Relaxed structures from a DFT study of Ru on Au's site at the intrinsic stacking fault on (111) in Au (Fm-3m)

They can include metastable forms and reference structures, such as a clean host or a free molecule. Learned potentials proposed many of the starting structures, and made any amorphous part.

A guest at one site (Au131Ru, net moment 1.9 μB), relaxed in r2SCAN:
132
Lattice="8.7494 -5.0515 0 0 10.1029 0 0 0 26.2413" pbc="T T T"
Au 5.833 -3.368 2.362
Au 1.458 -0.842 2.367
Au 4.374 -0.842 2.363
Au 7.291 -0.842 2.362
Au 0 1.684 2.367
Au 2.916 1.684 2.367
Au 5.833 1.684 2.362
Au 1.458 4.209 2.363
Au 4.375 4.21 2.362
Au 7.292 4.21 2.363
Au 0 6.735 2.362
Au 2.917 6.735 2.362
Au 7.29 -4.21 4.747
Au 2.917 -1.684 4.747
Au 5.835 -1.685 4.745
Au 1.458 0.842 4.749
Au 4.375 0.842 4.747
Au 7.291 0.842 4.745
Au 0 3.368 4.747
Au 2.917 3.368 4.747
Au 5.831 3.367 4.745
Au 1.458 5.895 4.745
Au 4.375 5.893 4.745
Au 0 8.419 4.747
Au 4.378 -2.527 7.126
Au 7.298 -2.53 7.137
Au 2.918 -0.001 7.13
Au 5.836 -0.002 7.126
Au 1.458 2.527 7.13
Au 4.367 2.522 7.137
Au 7.288 2.524 7.126
Au 5.83 5.049 7.126
Au 0.001 5.055 7.126
Au 2.916 5.055 7.126
Au 8.748 5.051 7.13
Au 1.458 7.586 7.137
Au 1.458 -0.822 9.528
Au 4.389 -0.85 9.501
Au 7.299 -0.845 9.512
Au 0.017 1.674 9.528
Au 2.899 1.674 9.528
Au 5.827 1.678 9.512
Au 8.748 1.692 9.512
Au 1.458 4.226 9.501
Au 4.366 4.207 9.512
Au 7.277 4.201 9.501
Au 2.918 6.744 9.512
Au 5.839 6.729 9.512
Au 7.328 -4.214 11.897
Au 2.902 -1.65 11.897
Au 5.837 -1.686 11.896
Ru 1.458 0.842 11.878
Au 4.338 0.838 11.897
Au 7.291 0.842 11.897
Au 0.022 3.338 11.897
Au 2.894 3.338 11.897
Au 5.829 3.366 11.896
Au 1.458 5.898 11.896
Au 4.375 5.893 11.897
Au 0.015 8.453 11.897
Au 5.845 -3.375 14.294
Au 4.395 -0.853 14.306
Au 1.458 -0.813 14.276
Au 7.304 -0.849 14.294
Au 0.025 1.669 14.276
Au 2.891 1.669 14.276
Au 5.821 1.676 14.294
Au 1.458 4.232 14.306
Au 4.362 4.203 14.294
Au 7.271 4.198 14.306
Au -0.001 6.75 14.294
Au 2.917 6.75 14.294
Au 7.294 -4.206 16.687
Au 5.831 -1.683 16.69
Au 8.747 -1.688 16.687
Au 1.458 0.842 16.697
Au 4.372 0.846 16.687
Au 7.291 0.842 16.682
Au 2.919 3.363 16.687
Au 5.835 3.369 16.69
Au 1.458 5.891 16.69
Au 4.375 5.893 16.682
Au 0.005 8.419 16.687
Au 2.912 8.419 16.687
Au 4.377 -2.527 19.07
Au 7.291 -2.525 19.072
Au 2.919 -0.001 19.071
Au 5.836 -0.001 19.07
Au 1.458 2.528 19.071
Au 4.375 2.526 19.072
Au 7.289 2.524 19.07
Au 0 5.054 19.07
Au 2.917 5.054 19.07
Au 5.83 5.05 19.07
Au 8.747 5.05 19.071
Au 1.458 7.577 19.072
Au 1.458 -0.843 21.452
Au 4.375 -0.842 21.452
Au 7.293 -0.841 21.455
Au -0.001 1.684 21.452
Au 2.917 1.684 21.452
Au 5.832 1.682 21.455
Au 8.748 1.686 21.455
Au 1.458 4.21 21.452
Au 4.372 4.21 21.455
Au 7.291 4.21 21.452
Au 2.918 6.737 21.455
Au 5.834 6.733 21.455
Au 7.292 -4.211 23.839
Au 2.917 -1.682 23.839
Au 5.833 -1.684 23.835
Au 1.458 0.842 23.834
Au 4.373 0.841 23.839
Au 7.291 0.842 23.839
Au 0.002 3.367 23.839
Au 2.915 3.367 23.839
Au 5.832 3.367 23.835
Au 1.458 5.894 23.835
Au 4.375 5.893 23.839
Au 0 8.421 23.839
Au 4.375 -2.526 26.221
Au 7.292 -2.526 26.22
Au 0.002 0.001 26.222
Au 2.915 0.001 26.222
Au 5.833 -0.001 26.221
Au 1.458 2.524 26.222
Au 4.374 2.525 26.22
Au 7.29 2.526 26.221
Au 0 5.052 26.221
Au 2.916 5.052 26.221
Au 5.833 5.051 26.221
Au 1.458 7.578 26.22

A guest at one site (Au131Ru, net moment 1.9 μB), relaxed in r2SCAN:
132
Lattice="8.7494 -5.0515 0 0 10.1029 0 0 0 26.2413" pbc="T T T"
Au 5.833 -3.368 2.362
Au 1.458 -0.842 2.368
Au 4.375 -0.842 2.368
Au 7.293 -0.843 2.364
Au 0 1.684 2.368
Au 2.916 1.684 2.372
Au 5.833 1.684 2.368
Au 1.458 4.209 2.368
Au 4.374 4.209 2.368
Au 7.289 4.208 2.364
Au 0 6.735 2.362
Au 2.916 6.738 2.364
Au 5.836 -1.686 4.744
Au 7.295 0.84 4.744
Au 8.746 3.366 4.744
Au 1.458 5.897 4.744
Au 4.375 5.897 4.744
Au 7.288 5.891 4.744
Au 2.916 -1.675 4.757
Au 1.457 0.841 4.754
Au 4.375 0.841 4.754
Au 0.007 3.363 4.757
Au 2.916 3.369 4.754
Au 5.826 3.363 4.757
Au 4.377 -2.517 7.131
Au 7.297 -2.532 7.131
Au 5.847 -0.008 7.119
Au 7.285 2.519 7.131
Au 0.008 5.049 7.131
Au 5.824 5.049 7.131
Au 8.735 5.043 7.119
Au 2.916 5.068 7.119
Au 1.456 7.586 7.131
Au 2.916 0.019 7.153
Au 1.475 2.516 7.153
Au 4.358 2.516 7.153
Au 5.833 -3.368 9.505
Au 1.474 -0.814 9.505
Au 4.359 -0.814 9.505
Au 7.291 -0.842 9.504
Au 0.032 1.684 9.505
Ru 2.916 1.684 9.5
Au 5.801 1.684 9.505
Au 1.474 4.182 9.505
Au 4.359 4.182 9.505
Au 7.291 4.21 9.504
Au 0 6.735 9.505
Au 2.916 6.735 9.504
Au 7.3 -4.203 11.889
Au 5.822 -1.679 11.889
Au 8.73 -1.673 11.898
Au 7.282 0.849 11.889
Au 1.479 0.854 11.866
Au 4.354 0.854 11.866
Au 2.916 3.343 11.866
Au 5.852 3.379 11.898
Au 1.457 5.882 11.889
Au 4.376 5.882 11.889
Au 0.011 8.423 11.889
Au 2.916 8.397 11.898
Au 5.833 -3.368 14.295
Au 1.456 -0.838 14.292
Au 4.377 -0.838 14.292
Au 7.292 -0.843 14.297
Au 0.003 1.68 14.292
Au 2.916 1.684 14.296
Au 5.83 1.68 14.292
Au 1.463 4.209 14.292
Au 4.37 4.209 14.292
Au 7.29 4.209 14.297
Au 0 6.735 14.295
Au 2.916 6.737 14.297
Au 7.29 -4.21 16.69
Au 2.916 -1.685 16.685
Au 5.834 -1.685 16.69
Au 1.458 0.842 16.688
Au 4.375 0.842 16.688
Au 7.292 0.842 16.69
Au -0.001 3.368 16.685
Au 2.916 3.368 16.688
Au 5.834 3.368 16.685
Au 1.458 5.895 16.69
Au 4.375 5.895 16.69
Au -0.001 8.418 16.69
Au 4.375 -2.524 19.073
Au 7.292 -2.527 19.073
Au 0 0 19.071
Au 2.916 0 19.069
Au 5.833 0 19.071
Au 1.458 2.526 19.069
Au 4.375 2.526 19.069
Au 7.29 2.524 19.073
Au 0.002 5.051 19.073
Au 2.916 5.051 19.071
Au 5.831 5.051 19.073
Au 1.458 7.579 19.073
Au 5.833 -3.368 21.457
Au 1.458 -0.841 21.456
Au 4.375 -0.841 21.456
Au 7.291 -0.842 21.454
Au 0.001 1.683 21.456
Au 2.916 1.684 21.452
Au 5.832 1.683 21.456
Au 1.459 4.209 21.456
Au 4.374 4.209 21.456
Au 7.291 4.209 21.454
Au 0 6.735 21.457
Au 2.916 6.736 21.454
Au 7.292 -4.21 23.839
Au 2.916 -1.683 23.839
Au 5.833 -1.683 23.839
Au 1.46 0.843 23.841
Au 4.373 0.843 23.841
Au 7.291 0.841 23.839
Au 0.001 3.367 23.839
Au 2.916 3.365 23.841
Au 5.832 3.367 23.839
Au 1.459 5.893 23.839
Au 4.374 5.893 23.839
Au 0 8.42 23.839
Au 4.375 -2.525 26.222
Au 7.292 -2.527 26.222
Au 0 0 26.223
Au 2.916 0 26.227
Au 5.833 0 26.223
Au 1.459 2.526 26.227
Au 4.374 2.526 26.227
Au 7.29 2.525 26.222
Au 0.001 5.051 26.222
Au 2.916 5.051 26.223
Au 5.832 5.051 26.222
Au 1.458 7.578 26.222

A guest at one site (Au131Ru, net moment 1.9 μB), relaxed in r2SCAN:
132
Lattice="8.7494 -5.0515 0 0 10.1029 0 0 0 26.2413" pbc="T T T"
Au 5.84 -3.372 2.377
Au 1.459 -0.842 2.373
Au 4.378 -0.844 2.363
Au 7.291 -0.838 2.363
Au 0 1.685 2.373
Au 2.909 1.679 2.377
Au 5.829 1.682 2.363
Au 1.458 4.214 2.363
Au 4.371 4.207 2.363
Au 7.29 4.209 2.373
Au 0 6.744 2.377
Au 2.92 6.733 2.363
Au 2.931 -1.692 4.738
Au 5.842 -1.686 4.749
Au 4.368 0.836 4.749
Au 7.289 0.851 4.749
Au 0 3.385 4.738
Au 2.908 3.365 4.749
Au 5.818 3.359 4.738
Au 1.461 5.902 4.749
Au 4.381 5.887 4.749
Au 7.308 -4.219 4.773
Au 1.441 0.832 4.773
Au 0 8.439 4.773
Au 7.307 -2.553 7.123
Au 4.375 -2.526 7.123
Ru 0 0 7.123
Au 2.885 0 7.123
Au 5.833 0 7.123
Au 1.443 2.499 7.123
Au 4.375 2.526 7.123
Au 7.307 2.553 7.123
Au 0 5.051 7.123
Au 2.916 5.051 7.123
Au 5.864 5.051 7.123
Au 1.443 7.604 7.123
Au 5.819 -3.359 9.508
Au 7.289 -0.851 9.497
Au 1.441 -0.832 9.473
Au 4.368 -0.836 9.497
Au 0 1.664 9.473
Au 2.931 1.692 9.508
Au 5.842 1.686 9.497
Au 1.461 4.201 9.497
Au 4.381 4.216 9.497
Au 7.309 4.22 9.473
Au 0 6.719 9.508
Au 2.908 6.738 9.497
Au 7.29 -4.209 11.886
Au 2.907 -1.679 11.878
Au 5.828 -1.682 11.894
Au 1.459 0.842 11.886
Au 4.378 0.845 11.894
Au 7.292 0.837 11.894
Au 0 3.357 11.878
Au 2.921 3.369 11.894
Au 5.842 3.373 11.878
Au 1.457 5.889 11.894
Au 4.371 5.897 11.894
Au 0 8.418 11.886
Au 5.832 -3.367 14.3
Au 1.458 -0.842 14.293
Au 4.375 -0.844 14.296
Au 7.293 -0.841 14.296
Au 0 1.683 14.293
Au 2.918 1.684 14.3
Au 5.831 1.685 14.296
Au 1.457 4.211 14.296
Au 4.375 4.208 14.296
Au 7.291 4.21 14.293
Au 0 6.734 14.3
Au 2.918 6.736 14.296
Au 7.291 -4.21 16.688
Au 2.916 -1.683 16.688
Au 5.835 -1.683 16.692
Au 1.458 0.842 16.688
Au 4.374 0.84 16.692
Au 7.29 0.843 16.692
Au 0 3.367 16.688
Au 2.915 3.368 16.692
Au 5.834 3.368 16.688
Au 1.46 5.895 16.692
Au 4.375 5.892 16.692
Au 0 8.419 16.688
Au 4.375 -2.526 19.072
Au 7.293 -2.526 19.075
Au 0 0 19.071
Au 2.915 -0.001 19.075
Au 5.833 0 19.076
Au 1.457 2.525 19.075
Au 4.375 2.526 19.072
Au 7.291 2.527 19.075
Au 0 5.052 19.072
Au 2.916 5.051 19.076
Au 5.834 5.051 19.075
Au 1.458 7.579 19.075
Au 5.834 -3.368 21.457
Au 1.456 -0.841 21.459
Au 4.374 -0.842 21.457
Au 7.292 -0.842 21.457
Au 0 1.682 21.459
Au 2.916 1.683 21.457
Au 5.833 1.684 21.457
Au 1.458 4.209 21.457
Au 4.375 4.209 21.457
Au 7.293 4.211 21.459
Au 0 6.736 21.457
Au 2.917 6.736 21.457
Au 7.292 -4.21 23.845
Au 2.916 -1.684 23.841
Au 5.834 -1.684 23.84
Au 1.458 0.842 23.845
Au 4.374 0.841 23.84
Au 7.291 0.843 23.84
Au 0 3.367 23.841
Au 2.915 3.367 23.84
Au 5.833 3.368 23.841
Au 1.459 5.895 23.84
Au 4.376 5.892 23.84
Au 0 8.42 23.845
Au 4.377 -2.527 26.223
Au 7.291 -2.526 26.228
Au 0 0 26.232
Au 2.916 0 26.228
Au 5.833 0 26.222
Au 1.458 2.526 26.228
Au 4.373 2.524 26.223
Au 7.291 2.526 26.228
Au 0 5.054 26.223
Au 2.916 5.051 26.222
Au 5.833 5.051 26.228
Au 1.458 7.578 26.228

A guest at one site (Au131Ru, net moment 1.8 μB), relaxed in r2SCAN:
132
Lattice="8.7494 -5.0515 0 0 10.1029 0 0 0 26.2413" pbc="T T T"
Au 2.916 0.02 0.01
Au 1.475 2.516 0.01
Au 4.358 2.516 0.01
Au 5.833 -3.368 2.361
Au 1.474 -0.815 2.361
Au 4.359 -0.815 2.361
Au 7.291 -0.842 2.361
Au 0.031 1.684 2.361
Ru 2.916 1.684 2.36
Au 5.802 1.684 2.361
Au 1.474 4.183 2.361
Au 4.359 4.183 2.361
Au 7.291 4.21 2.361
Au 0 6.735 2.361
Au 2.916 6.735 2.361
Au 7.297 -4.203 4.735
Au 5.824 -1.682 4.735
Au 8.735 -1.675 4.746
Au 7.285 0.848 4.735
Au 1.475 0.852 4.711
Au 4.358 0.852 4.711
Au 2.916 3.348 4.711
Au 5.847 3.376 4.746
Au 1.456 5.885 4.735
Au 4.377 5.885 4.735
Au 0.009 8.421 4.735
Au 2.916 8.402 4.746
Au 7.288 -2.524 7.121
Au 0.008 0.004 7.107
Au 2.916 -0.001 7.111
Au 5.825 0.004 7.107
Au 8.746 0.002 7.121
Au 1.458 2.526 7.111
Au 4.375 2.526 7.111
Au 7.295 2.528 7.121
Au 2.916 5.043 7.107
Au 5.836 5.053 7.121
Au 1.458 7.573 7.121
Au 4.375 7.573 7.121
Au 5.833 -3.368 9.503
Au 1.458 -0.841 9.497
Au 4.375 -0.841 9.497
Au 7.289 -0.841 9.5
Au 0 1.684 9.497
Au 2.916 1.684 9.493
Au 5.832 1.684 9.497
Au 1.459 4.209 9.497
Au 4.374 4.209 9.497
Au 7.293 4.211 9.5
Au 0 6.735 9.503
Au 2.916 6.733 9.5
Au 7.291 -4.21 11.894
Au 2.916 -1.683 11.892
Au 5.833 -1.684 11.894
Au 1.459 0.842 11.89
Au 4.374 0.842 11.89
Au 7.291 0.842 11.894
Au 0.001 3.367 11.892
Au 2.916 3.367 11.89
Au 5.832 3.367 11.892
Au 1.458 5.893 11.894
Au 4.375 5.893 11.894
Au 0 8.419 11.894
Au 5.833 -3.368 14.303
Au 1.458 -0.841 14.301
Au 4.375 -0.841 14.301
Au 7.291 -0.842 14.3
Au 0.001 1.683 14.301
Au 2.916 1.684 14.299
Au 5.832 1.683 14.301
Au 1.459 4.209 14.301
Au 4.374 4.209 14.301
Au 7.291 4.21 14.3
Au 0 6.735 14.303
Au 2.916 6.735 14.3
Au 7.292 -4.21 16.695
Au 2.916 -1.683 16.694
Au 5.833 -1.683 16.695
Au 1.46 0.843 16.696
Au 4.373 0.843 16.696
Au 7.291 0.841 16.695
Au 0.001 3.367 16.694
Au 2.916 3.366 16.696
Au 5.832 3.367 16.694
Au 1.459 5.893 16.695
Au 4.374 5.893 16.695
Au 0 8.42 16.695
Au 4.375 -2.524 19.077
Au 7.292 -2.527 19.077
Au 0 0 19.078
Au 2.916 0.001 19.082
Au 5.833 0 19.078
Au 1.459 2.525 19.082
Au 4.374 2.525 19.082
Au 7.29 2.525 19.077
Au 0.001 5.051 19.077
Au 2.916 5.051 19.078
Au 5.832 5.051 19.077
Au 1.458 7.579 19.077
Au 5.833 -3.368 21.458
Au 1.458 -0.842 21.464
Au 4.375 -0.842 21.464
Au 7.293 -0.843 21.46
Au 0 1.684 21.464
Au 2.916 1.684 21.468
Au 5.833 1.684 21.464
Au 1.459 4.209 21.464
Au 4.374 4.209 21.464
Au 7.289 4.208 21.46
Au 0 6.735 21.458
Au 2.916 6.738 21.46
Au 5.837 -1.686 23.84
Au 7.295 0.84 23.84
Au 8.746 3.366 23.84
Au 1.458 5.898 23.84
Au 4.375 5.898 23.84
Au 7.288 5.891 23.84
Au 2.916 -1.675 23.854
Au 1.458 0.842 23.851
Au 4.375 0.842 23.851
Au 0.008 3.363 23.854
Au 2.916 3.368 23.851
Au 5.825 3.363 23.854
Au 4.377 -2.517 26.227
Au 7.297 -2.532 26.227
Au 5.848 -0.008 26.216
Au 7.285 2.519 26.227
Au 0.009 5.049 26.227
Au 5.824 5.049 26.227
Au 8.735 5.043 26.216
Au 2.916 5.068 26.216
Au 1.456 7.586 26.227

A guest at one site (Au131Ru, net moment 1.8 μB), relaxed in r2SCAN:
132
Lattice="8.7494 -5.0515 0 0 10.1029 0 0 0 26.2413" pbc="T T T"
Au 1.441 -0.832 2.329
Au 0 1.664 2.329
Au 7.308 4.219 2.329
Au 5.818 -3.359 2.364
Au 7.289 -0.851 2.353
Au 4.368 -0.836 2.353
Au 2.931 1.692 2.364
Au 5.842 1.686 2.353
Au 1.461 4.201 2.353
Au 4.381 4.216 2.353
Au 0 6.719 2.364
Au 2.908 6.738 2.353
Au 7.29 -4.209 4.729
Au 2.909 -1.679 4.726
Au 5.829 -1.682 4.74
Au 1.459 0.842 4.729
Au 4.378 0.844 4.74
Au 7.291 0.838 4.74
Au 0 3.359 4.726
Au 2.92 3.37 4.74
Au 5.84 3.372 4.726
Au 1.458 5.889 4.74
Au 4.371 5.896 4.74
Au 0 8.418 4.729
Au 4.373 -2.525 7.12
Au 7.291 -2.526 7.116
Au 0 0 7.112
Au 2.916 0 7.116
Au 5.833 0 7.121
Au 1.458 2.525 7.116
Au 4.377 2.527 7.12
Au 7.291 2.526 7.116
Au 0 5.049 7.12
Au 2.916 5.051 7.121
Au 5.833 5.052 7.116
Au 1.458 7.578 7.116
Au 5.833 -3.368 9.501
Au 1.458 -0.841 9.498
Au 4.374 -0.841 9.502
Au 7.291 -0.843 9.502
Au 0 1.683 9.498
Au 2.916 1.684 9.501
Au 5.834 1.684 9.502
Au 1.459 4.208 9.502
Au 4.375 4.211 9.502
Au 7.292 4.21 9.498
Au 0 6.736 9.501
Au 2.915 6.735 9.502
Au 7.293 -4.21 11.895
Au 2.916 -1.684 11.895
Au 5.833 -1.685 11.896
Au 1.457 0.841 11.895
Au 4.374 0.842 11.896
Au 7.292 0.842 11.896
Au 0 3.367 11.895
Au 2.916 3.367 11.896
Au 5.833 3.368 11.895
Au 1.458 5.894 11.896
Au 4.375 5.894 11.896
Au 0 8.421 11.895
Au 5.833 -3.368 14.304
Au 1.457 -0.841 14.304
Au 4.374 -0.842 14.303
Au 7.292 -0.842 14.303
Au 0 1.682 14.304
Au 2.916 1.684 14.304
Au 5.833 1.685 14.303
Au 1.458 4.209 14.303
Au 4.375 4.209 14.303
Au 7.293 4.21 14.304
Au 0 6.736 14.304
Au 2.916 6.736 14.303
Au 7.292 -4.21 16.7
Au 2.916 -1.684 16.697
Au 5.834 -1.684 16.696
Au 1.458 0.841 16.7
Au 4.374 0.841 16.696
Au 7.291 0.843 16.696
Au 0 3.367 16.697
Au 2.915 3.367 16.696
Au 5.833 3.368 16.697
Au 1.459 5.895 16.696
Au 4.375 5.892 16.696
Au 0 8.42 16.7
Au 4.377 -2.527 19.078
Au 7.291 -2.526 19.083
Au 0 0 19.087
Au 2.916 0 19.083
Au 5.833 0 19.077
Au 1.458 2.525 19.083
Au 4.373 2.525 19.078
Au 7.291 2.526 19.083
Au 0 5.054 19.078
Au 2.916 5.051 19.077
Au 5.833 5.051 19.083
Au 1.458 7.578 19.083
Au 5.84 -3.372 21.472
Au 1.459 -0.842 21.469
Au 4.378 -0.844 21.458
Au 7.291 -0.838 21.458
Au 0 1.685 21.469
Au 2.909 1.679 21.472
Au 5.829 1.682 21.458
Au 1.458 4.214 21.458
Au 4.371 4.207 21.458
Au 7.29 4.209 21.469
Au 0 6.744 21.472
Au 2.92 6.733 21.458
Au 2.931 -1.692 23.834
Au 5.842 -1.686 23.845
Au 4.368 0.836 23.845
Au 7.289 0.851 23.845
Au 0 3.384 23.834
Au 2.908 3.365 23.845
Au 5.818 3.359 23.834
Au 1.461 5.902 23.845
Au 4.381 5.887 23.845
Au 7.308 -4.219 23.869
Au 1.441 0.832 23.869
Au 0 8.439 23.869
Au 7.307 -2.553 26.22
Au 4.375 -2.526 26.22
Ru 0 0 26.22
Au 2.885 0 26.22
Au 5.833 0 26.22
Au 1.443 2.499 26.22
Au 4.375 2.526 26.22
Au 7.307 2.553 26.22
Au 0 5.051 26.22
Au 2.916 5.051 26.22
Au 5.864 5.051 26.22
Au 1.443 7.604 26.22
